Relaxed surfaces of Zn2SnSiN4 (Pmn21)

Miller indices refer to the conventional cell with roughly a = 6.5 Å, b = 5.5 Å, c = 5.2 Å. A slab's termination, or an adsorbate's site, needn't be the most stable one. Unless it was free, the lattice is the bulk crystal's, which may come from another functional.

A (010) slab (16 N, 4 Si, 4 Sn and 8 Zn atoms), relaxed in r2SCAN+rVV10:
32
Lattice="5.2453 0 0 0 6.3345 0 0 0 23.6418" pbc="T T F"
N 3.238 1.738 7.208
N 3.238 4.596 7.208
Zn 5.136 1.623 7.397
Zn 5.136 4.712 7.397
N 0.907 3.167 8.032
Si 2.668 3.167 7.997
Sn 2.653 0 8.083
N 0.59 0 8.318
N 3.199 3.167 9.717
Sn 0.015 3.167 9.937
Si 0.004 0 10.005
N 3.517 0 9.991
N 0.62 1.415 10.834
N 0.62 4.919 10.834
Zn 2.655 1.588 10.867
Zn 2.655 4.746 10.867
Zn 0.032 1.579 12.775
N 3.243 1.752 12.808
N 3.243 4.583 12.808
Zn 0.032 4.755 12.775
Si 2.627 3.167 13.637
Sn 2.638 0 13.705
N 0.894 3.167 13.651
N 0.576 0 13.925
N 3.212 3.167 15.324
Si 0.046 0 15.644
N 3.529 0 15.61
Sn 0.031 3.167 15.559
Zn 2.513 1.545 16.244
Zn 2.513 4.79 16.244
N 0.615 1.429 16.434
N 0.615 4.905 16.434
